Relaxed structures: R-3m NaInSe2(10-14) on P-4m2 AlGaAs2(100) [zincblende (110)]

3 cells of NaInSe2(10-14) on 4 of AlGaAs2(100), with [20-2-1] along [010]; the film is strained by −3.6% and −5.0% in the plane and +3.0% along its normal. The learned potential PET-MAD placed the film on the substrate, for up to three pairs of terminations. DFT then relaxed up to 6 Å on each side of the interface, with the rest of the substrate held and the rest of the film rigid, and the same atoms of each slab alone.

The interface (24 Al, 48 As, 24 Ga, 24 In, 24 Na and 48 Se atoms), relaxed in r2SCAN+rVV10:
192
Lattice="7.9918 0 0 0 11.3438 0 0 0 60.48" pbc="T T F"
As 1.995 4.082 7.24
As 5.991 4.082 7.24
As 1.995 9.754 7.24
As 5.991 9.754 7.24
Ga 3.993 5.254 7.932
Ga 7.989 5.254 7.932
Ga 3.993 10.925 7.932
Ga 7.989 10.925 7.932
Al 1.998 2.847 9.371
Al 5.994 2.847 9.371
Al 1.998 8.518 9.371
Al 5.994 8.518 9.371
As 3.994 1.431 9.489
As 7.99 1.431 9.489
As 3.994 7.103 9.489
As 7.99 7.103 9.489
As 2.001 4.216 11.444
As 5.997 4.216 11.444
As 2.001 9.888 11.444
As 5.997 9.888 11.444
Ga 0.004 5.654 11.487
Ga 3.999 5.654 11.487
Ga 0.004 11.325 11.487
Ga 3.999 11.325 11.487
As 0 1.421 13.465
As 3.996 1.421 13.465
Al 1.998 2.836 13.465
Al 5.994 2.836 13.465
As 0 7.093 13.465
As 3.996 7.093 13.465
Al 1.998 8.508 13.465
Al 5.994 8.508 13.465
Ga 0 0 15.463
Ga 3.996 0 15.463
As 1.998 4.251 15.463
As 5.994 4.251 15.463
Ga 0 5.672 15.463
Ga 3.996 5.672 15.463
As 1.998 9.923 15.463
As 5.994 9.923 15.463
As 0 1.421 17.461
As 3.996 1.421 17.461
Al 1.998 2.836 17.461
Al 5.994 2.836 17.461
As 0 7.093 17.461
As 3.996 7.093 17.461
Al 1.998 8.508 17.461
Al 5.994 8.508 17.461
Ga 0 0 19.459
Ga 3.996 0 19.459
As 1.998 4.251 19.459
As 5.994 4.251 19.459
Ga 0 5.672 19.459
Ga 3.996 5.672 19.459
As 1.998 9.923 19.459
As 5.994 9.923 19.459
As 0 1.421 21.457
As 3.996 1.421 21.457
Al 1.998 2.836 21.457
Al 5.994 2.836 21.457
As 0 7.093 21.457
As 3.996 7.093 21.457
Al 1.998 8.508 21.457
Al 5.994 8.508 21.457
Ga 0 0 23.455
Ga 3.996 0 23.455
As 1.998 4.251 23.455
As 5.994 4.251 23.455
Ga 0 5.672 23.455
Ga 3.996 5.672 23.455
As 1.998 9.923 23.455
As 5.994 9.923 23.455
As 3.993 1.506 25.386
As 7.991 1.49 25.393
Al 5.994 8.446 25.423
Al 1.996 8.453 25.428
Al 1.998 2.91 25.517
Al 5.989 2.909 25.513
As 0.002 7.026 25.503
As 3.992 7.05 25.453
Ga 7.988 11.227 27.203
Ga 3.996 0.047 27.299
As 2.039 9.944 27.344
As 5.947 9.944 27.327
As 2.031 4.27 27.638
As 5.955 4.288 27.616
Ga 0.003 5.66 27.591
Ga 3.987 5.789 27.561
As 7.98 1.307 29.121
Al 5.941 8.61 29.349
As 4.01 1.101 29.445
Al 2.062 2.494 29.391
Al 5.928 2.54 29.374
As 7.976 7.288 29.434
Al 2.031 8.608 29.37
As 3.992 7.171 29.57
Na 3.93 4.702 31.269
In 7.935 0.428 31.567
Se 1.872 9.822 31.622
Se 6.097 9.772 31.597
Se 1.92 2.523 31.946
Se 6.073 2.626 31.915
In 0.021 7.809 32.102
Na 4.048 0.433 32.239
Na 3.956 8.008 32.431
In 0.039 4.266 32.672
Se 1.899 6.079 32.698
Se 6.036 6.086 32.659
Se 7.811 0.468 34.612
Na 2.104 2.324 34.976
Na 2.007 9.966 35.134
Se 7.955 8.083 35.186
Se 4.19 0.431 35.318
In 6.058 6.147 35.296
In 6.054 2.341 35.428
Se 7.979 4.143 35.371
Se 4.166 8.092 35.433
Se 4.182 4.211 35.483
Na 2.066 6.146 35.467
In 6.127 9.908 35.453
Se 6.109 2.358 38.171
Se 6.109 6.139 38.171
Se 6.109 9.921 38.171
Na 0.224 0.457 38.269
In 4.221 0.454 38.266
Na 0.224 4.239 38.269
In 4.221 4.235 38.266
Na 0.224 8.02 38.269
In 4.221 8.017 38.266
Se 2.332 2.334 38.366
Se 2.332 6.116 38.366
Se 2.332 9.897 38.366
Se 4.267 0.468 41.126
Se 4.267 4.249 41.126
Se 4.267 8.03 41.126
In 2.378 2.345 41.221
Na 6.373 2.348 41.224
In 2.378 6.126 41.221
Na 6.373 6.129 41.224
In 2.378 9.907 41.221
Na 6.373 9.91 41.224
Se 0.489 0.444 41.321
Se 0.489 4.225 41.321
Se 0.489 8.006 41.321
Se 2.425 2.358 44.081
Se 2.425 6.139 44.081
Se 2.425 9.921 44.081
In 0.536 0.454 44.177
Na 4.531 0.457 44.179
In 0.536 4.235 44.177
Na 4.531 4.239 44.179
In 0.536 8.017 44.177
Na 4.531 8.02 44.179
Se 6.639 2.334 44.277
Se 6.639 6.116 44.277
Se 6.639 9.897 44.277
Se 0.582 0.468 47.036
Se 0.582 4.249 47.036
Se 0.582 8.03 47.036
Na 2.688 2.348 47.134
In 6.685 2.345 47.132
Na 2.688 6.129 47.134
In 6.685 6.126 47.132
Na 2.688 9.91 47.134
In 6.685 9.907 47.132
Se 4.796 0.444 47.232
Se 4.796 4.225 47.232
Se 4.796 8.006 47.232
Se 2.892 2.342 50.039
Se 6.703 2.341 49.98
Se 2.892 6.123 50.039
Se 6.703 6.123 49.98
Se 2.892 9.904 50.039
Se 6.703 9.904 49.98
In 4.828 0.45 50.109
In 4.828 4.231 50.109
In 4.828 8.012 50.109
Na 0.786 0.453 50.191
Na 0.786 4.234 50.191
Na 0.786 8.015 50.191
In 2.795 2.342 52.734
In 2.795 6.123 52.734
In 2.795 9.905 52.734
Se 4.724 0.45 52.907
Se 4.724 4.231 52.907
Se 4.724 8.012 52.907
Na 6.9 2.342 53.025
Na 6.9 6.123 53.025
Na 6.9 9.904 53.025
Se 1.056 0.454 53.299
Se 1.056 4.235 53.299
Se 1.056 8.016 53.299

The strained slab of R-3m NaInSe2(10-14) alone (24 In, 24 Na and 48 Se atoms), relaxed in r2SCAN+rVV10:
96
Lattice="7.9918 0 0 0 11.3438 0 0 0 34.56" pbc="T T F"
Se 1.808 2.365 6.678
Se 1.81 6.146 6.685
Se 1.807 9.927 6.678
Na 3.955 0.474 6.948
Na 3.956 4.256 6.952
Na 3.955 8.036 6.951
Se 6.133 2.365 7.071
Se 6.134 6.146 7.069
Se 6.133 9.927 7.072
In 0.071 0.474 7.251
In 0.072 4.255 7.251
In 0.073 8.036 7.251
Na 2.095 2.365 9.765
Na 2.094 6.146 9.783
Na 2.095 9.927 9.773
Se 7.986 0.474 9.943
In 6.046 2.364 9.886
Se 7.985 4.255 9.943
In 6.045 6.146 9.884
Se 7.985 8.037 9.943
In 6.045 9.928 9.885
Se 4.165 0.474 10
Se 4.165 4.255 10
Se 4.165 8.036 9.999
Se 6.074 2.372 12.758
Se 6.074 6.154 12.758
Se 6.074 9.935 12.758
Na 0.188 0.471 12.856
In 4.185 0.468 12.853
In 4.185 4.249 12.853
Na 0.188 4.253 12.856
Na 0.188 8.034 12.856
In 4.185 8.031 12.853
Se 2.296 2.348 12.954
Se 2.296 6.13 12.954
Se 2.296 9.911 12.954
Se 4.231 0.482 15.713
Se 4.231 4.263 15.713
Se 4.231 8.044 15.713
In 2.343 2.359 15.809
Na 6.338 2.362 15.811
In 2.343 6.14 15.809
Na 6.338 6.143 15.811
In 2.343 9.921 15.809
Na 6.338 9.925 15.811
Se 0.454 0.458 15.909
Se 0.454 4.239 15.909
Se 0.454 8.02 15.909
Se 2.389 2.372 18.668
Se 2.389 6.154 18.668
Se 2.389 9.935 18.668
In 0.5 0.468 18.764
Na 4.495 0.471 18.766
In 0.5 4.249 18.764
Na 4.495 4.253 18.766
In 0.5 8.031 18.764
Na 4.495 8.034 18.766
Se 6.603 2.348 18.864
Se 6.603 6.13 18.864
Se 6.603 9.911 18.864
Se 0.546 0.482 21.623
Se 0.546 4.263 21.623
Se 0.546 8.044 21.623
Na 2.653 2.362 21.721
In 6.649 2.359 21.719
Na 2.653 6.143 21.721
In 6.649 6.14 21.719
Na 2.653 9.925 21.721
In 6.649 9.921 21.719
Se 4.761 0.458 21.819
Se 4.761 4.239 21.819
Se 4.761 8.02 21.819
Se 2.857 2.356 24.626
Se 6.667 2.355 24.567
Se 2.857 6.137 24.626
Se 6.667 6.137 24.567
Se 2.857 9.918 24.626
Se 6.667 9.918 24.567
In 4.793 0.464 24.696
In 4.793 4.245 24.696
In 4.793 8.026 24.696
Na 0.75 0.467 24.778
Na 0.75 4.248 24.778
Na 0.75 8.029 24.778
In 2.759 2.356 27.321
In 2.759 6.137 27.321
In 2.759 9.919 27.321
Se 4.688 0.464 27.494
Se 4.688 4.245 27.494
Se 4.688 8.026 27.494
Na 6.864 2.356 27.613
Na 6.864 6.137 27.613
Na 6.864 9.918 27.613
Se 1.021 0.468 27.886
Se 1.021 4.249 27.886
Se 1.021 8.03 27.886

The interface (24 Al, 48 As, 24 Ga, 24 In, 24 Na and 48 Se atoms), relaxed in r2SCAN+rVV10:
192
Lattice="7.9918 0 0 0 11.3438 0 0 0 60.48" pbc="T T F"
As 3.987 1.241 7.234
As 7.983 1.241 7.234
As 3.987 6.913 7.234
As 7.983 6.913 7.234
Al 1.989 2.427 7.891
Al 5.985 2.427 7.891
Al 1.989 8.099 7.891
Al 5.985 8.099 7.891
Ga 0 0.022 9.381
Ga 3.996 0.022 9.381
Ga 0 5.694 9.381
Ga 3.996 5.694 9.381
As 1.997 4.26 9.473
As 5.993 4.26 9.473
As 1.997 9.932 9.473
As 5.993 9.932 9.473
As 3.993 1.405 11.448
As 7.989 1.405 11.448
As 3.993 7.076 11.448
As 7.989 7.076 11.448
Al 1.996 2.828 11.473
Al 5.992 2.828 11.473
Al 1.996 8.499 11.473
Al 5.992 8.499 11.473
Ga 0 0 13.458
Ga 3.996 0 13.458
As 1.998 4.251 13.458
As 5.994 4.251 13.458
Ga 0 5.672 13.458
Ga 3.996 5.672 13.458
As 1.998 9.923 13.458
As 5.994 9.923 13.458
As 0 1.421 15.456
As 3.996 1.421 15.456
Al 1.998 2.836 15.456
Al 5.994 2.836 15.456
As 0 7.093 15.456
As 3.996 7.093 15.456
Al 1.998 8.508 15.456
Al 5.994 8.508 15.456
Ga 0 0 17.454
Ga 3.996 0 17.454
As 1.998 4.251 17.454
As 5.994 4.251 17.454
Ga 0 5.672 17.454
Ga 3.996 5.672 17.454
As 1.998 9.923 17.454
As 5.994 9.923 17.454
As 0 1.421 19.452
As 3.996 1.421 19.452
Al 1.998 2.836 19.452
Al 5.994 2.836 19.452
As 0 7.093 19.452
As 3.996 7.093 19.452
Al 1.998 8.508 19.452
Al 5.994 8.508 19.452
Ga 0 0 21.45
Ga 3.996 0 21.45
As 1.998 4.251 21.45
As 5.994 4.251 21.45
Ga 0 5.672 21.45
Ga 3.996 5.672 21.45
As 1.998 9.923 21.45
As 5.994 9.923 21.45
As 0 1.421 23.448
As 3.996 1.421 23.448
Al 1.998 2.836 23.448
Al 5.994 2.836 23.448
As 0 7.093 23.448
As 3.996 7.093 23.448
Al 1.998 8.508 23.448
Al 5.994 8.508 23.448
As 1.998 4.303 25.417
As 5.981 4.307 25.412
Ga 7.982 5.71 25.448
As 5.974 9.895 25.448
Ga 3.987 11.317 25.429
Ga 7.983 11.293 25.421
Ga 3.993 5.734 25.497
As 1.999 9.878 25.485
As 7.946 1.429 27.349
Al 1.973 2.754 27.295
As 4.008 1.442 27.381
Al 5.984 2.859 27.359
As 7.955 7.191 27.466
As 4.008 7.108 27.592
Al 2.017 8.543 27.578
Al 5.95 8.635 27.554
Ga 7.887 5.327 28.97
Ga 7.963 0.009 29.319
As 1.932 4.12 29.286
Ga 4.012 5.349 29.343
Ga 4 0.009 29.35
As 6.005 3.987 29.508
As 1.977 10.004 29.524
As 5.99 9.947 29.599
Na 5.995 7.369 31.363
Se 0.116 1.226 31.608
Se 3.85 1.317 31.607
In 1.902 3.275 31.812
Se 3.906 5.324 31.991
In 2.038 10.681 32.244
Na 6.013 3.19 32.307
Se 0.084 5.285 32.368
Na 5.979 10.829 32.447
Se 0.095 8.848 32.635
Se 3.938 8.908 32.647
In 2.093 7.079 32.765
Se 1.963 3.209 34.771
Na 4.134 5.116 35.12
In 0.074 5.157 35.148
Se 1.986 10.868 35.146
Na 4.079 1.381 35.251
Se 6.237 3.217 35.339
In 0.087 8.913 35.309
Se 2.026 6.958 35.441
Na 4.108 8.946 35.441
Se 6.224 10.879 35.427
In 0.175 1.373 35.487
Se 6.191 7.022 35.511
Se 0.165 1.375 38.176
Se 0.165 5.156 38.176
Se 0.165 8.937 38.176
Na 2.271 3.255 38.274
In 6.268 3.252 38.272
Na 2.271 7.036 38.274
In 6.268 7.033 38.272
Na 2.271 10.817 38.274
In 6.268 10.814 38.272
Se 4.379 1.351 38.372
Se 4.379 5.132 38.372
Se 4.379 8.913 38.372
Se 6.314 3.265 41.132
Se 6.314 7.046 41.132
Se 6.314 10.828 41.132
Na 0.429 1.364 41.229
In 4.426 1.361 41.227
Na 0.429 5.146 41.229
In 4.426 5.142 41.227
Na 0.429 8.927 41.229
In 4.426 8.924 41.227
Se 2.537 3.241 41.327
Se 2.537 7.023 41.327
Se 2.537 10.804 41.327
Se 4.472 1.375 44.087
Se 4.472 5.156 44.087
Se 4.472 8.937 44.087
In 2.583 3.252 44.182
Na 6.578 3.255 44.185
In 2.583 7.033 44.182
Na 6.578 7.036 44.185
In 2.583 10.814 44.182
Na 6.578 10.817 44.185
Se 0.694 1.351 44.282
Se 0.694 5.132 44.282
Se 0.694 8.913 44.282
Se 2.629 3.265 47.042
Se 2.629 7.046 47.042
Se 2.629 10.828 47.042
In 0.74 1.361 47.138
Na 4.735 1.364 47.14
In 0.74 5.142 47.138
Na 4.735 5.146 47.14
In 0.74 8.924 47.138
Na 4.735 8.927 47.14
Se 6.843 3.241 47.238
Se 6.843 7.023 47.238
Se 6.843 10.804 47.238
Se 0.758 1.358 49.985
Se 4.939 1.358 50.045
Se 0.758 5.139 49.985
Se 4.939 5.139 50.045
Se 0.758 8.92 49.985
Se 4.939 8.921 50.045
In 6.875 3.248 50.115
In 6.875 7.029 50.115
In 6.875 10.81 50.115
Na 2.833 3.25 50.197
Na 2.833 7.031 50.197
Na 2.833 10.813 50.197
In 4.842 1.359 52.74
In 4.842 5.14 52.74
In 4.842 8.921 52.74
Se 6.771 3.247 52.913
Se 6.771 7.028 52.913
Se 6.771 10.81 52.913
Na 0.955 1.358 53.031
Na 0.955 5.139 53.031
Na 0.955 8.921 53.031
Se 3.103 3.251 53.305
Se 3.103 7.032 53.305
Se 3.103 10.814 53.305
